Relaxed structures from a DFT study of HfF4 adsorbed on bare W(110)

They can include metastable forms and reference structures, such as a clean host or a free molecule. Learned potentials proposed many of the starting structures, and made any amorphous part.

A slab (F4HfW64), relaxed in rev-vdW-DF2 with the first 32 atoms held:
69
Lattice="10.9873 0 0 -3.6624 10.3589 0 0 0 28.0924" pbc="T T F"
W 0.916 1.295 5.016
W 3.662 1.295 5.016
W 6.409 1.295 5.016
W 9.156 1.295 5.016
W 0 3.885 5.016
W 2.747 3.885 5.016
W 5.494 3.885 5.016
W 8.24 3.885 5.016
W -0.916 6.474 5.016
W 1.831 6.474 5.016
W 4.578 6.474 5.016
W 7.325 6.474 5.016
W -1.831 9.064 5.016
W 0.916 9.064 5.016
W 3.662 9.064 5.016
W 6.409 9.064 5.016
W 0 0 7.259
W 2.747 0 7.259
W 5.494 0 7.259
W 8.24 0 7.259
W -0.916 2.59 7.259
W 1.831 2.59 7.259
W 4.578 2.59 7.259
W 7.325 2.59 7.259
W -1.831 5.179 7.259
W 0.916 5.179 7.259
W 3.662 5.179 7.259
W 6.409 5.179 7.259
W -2.747 7.77 7.259
W 0 7.77 7.259
W 2.747 7.77 7.259
W 5.494 7.77 7.259
W 0.911 1.288 9.506
W 3.668 1.29 9.503
W 6.408 1.294 9.501
W 9.153 1.302 9.5
W -0.007 3.888 9.503
W 2.728 3.858 9.464
W 5.492 3.885 9.508
W 8.224 3.898 9.515
W -0.916 6.472 9.501
W 1.832 6.473 9.508
W 4.586 6.486 9.509
W 7.31 6.478 9.517
W -1.824 9.064 9.5
W 0.934 9.053 9.514
W 3.67 9.051 9.517
W 6.418 9.076 9.492
W 8.249 0.036 11.648
W 3.622 5.122 11.61
W -2.716 7.789 11.648
W 0.017 0.024 11.654
W 2.759 0.001 11.674
W 5.5 0.009 11.67
W -0.918 2.601 11.674
W 1.839 2.6 11.656
W 4.578 2.575 11.68
W 7.319 2.588 11.664
W -1.825 5.188 11.67
W 0.902 5.174 11.68
W 0.001 7.763 11.664
W 5.529 7.818 11.708
W 6.404 5.15 11.793
W 2.72 7.754 11.793
F 5.519 7.805 13.862
F 6.216 5.288 13.966
F 2.913 7.623 13.966
Hf 4.333 6.128 14.11
F 3.618 5.116 15.564

A slab (F4HfW64), relaxed in vdW-DF2 with the first 32 atoms held:
69
Lattice="11.2424 0 0 -3.7475 10.5994 0 0 0 28.7448" pbc="T T F"
W 0.937 1.325 5.133
W 3.747 1.325 5.133
W 6.558 1.325 5.133
W 9.369 1.325 5.133
W 0 3.975 5.133
W 2.811 3.975 5.133
W 5.622 3.975 5.133
W 8.431 3.975 5.133
W -0.937 6.625 5.133
W 1.873 6.625 5.133
W 4.684 6.625 5.133
W 7.495 6.625 5.133
W -1.874 9.274 5.133
W 0.937 9.274 5.133
W 3.747 9.274 5.133
W 6.558 9.274 5.133
W 0 0 7.428
W 2.811 0 7.428
W 5.622 0 7.428
W 8.431 0 7.428
W -0.937 2.65 7.428
W 1.873 2.65 7.428
W 4.684 2.65 7.428
W 7.495 2.65 7.428
W -1.874 5.299 7.428
W 0.937 5.299 7.428
W 3.747 5.299 7.428
W 6.558 5.299 7.428
W -2.811 7.95 7.428
W 0 7.95 7.428
W 2.811 7.95 7.428
W 5.622 7.95 7.428
W 0.932 1.318 9.731
W 3.753 1.319 9.726
W 6.557 1.325 9.724
W 9.366 1.331 9.724
W 2.791 3.947 9.687
W -0.007 3.977 9.726
W 5.617 3.977 9.735
W 8.415 3.989 9.739
W -0.937 6.622 9.724
W 1.877 6.622 9.735
W 4.693 6.636 9.74
W 7.479 6.627 9.742
W -1.867 9.274 9.724
W 0.956 9.263 9.739
W 3.755 9.261 9.742
W 6.566 9.287 9.714
W 0.02 0.029 11.928
W 2.824 0.002 11.95
W 5.63 0.008 11.945
W 8.444 0.038 11.922
W 7.488 2.647 11.939
W -0.939 2.662 11.95
W 1.881 2.661 11.931
W 3.707 5.243 11.905
W -1.869 5.311 11.945
W 0 7.942 11.939
W -2.778 7.973 11.922
W 4.679 2.634 11.951
W 0.923 5.29 11.951
W 5.662 8.008 11.979
W 6.561 5.259 12.066
W 2.772 7.939 12.066
F 5.643 7.981 14.192
F 6.33 5.399 14.316
F 2.98 7.769 14.315
Hf 4.441 6.28 14.481
F 3.693 5.225 15.928
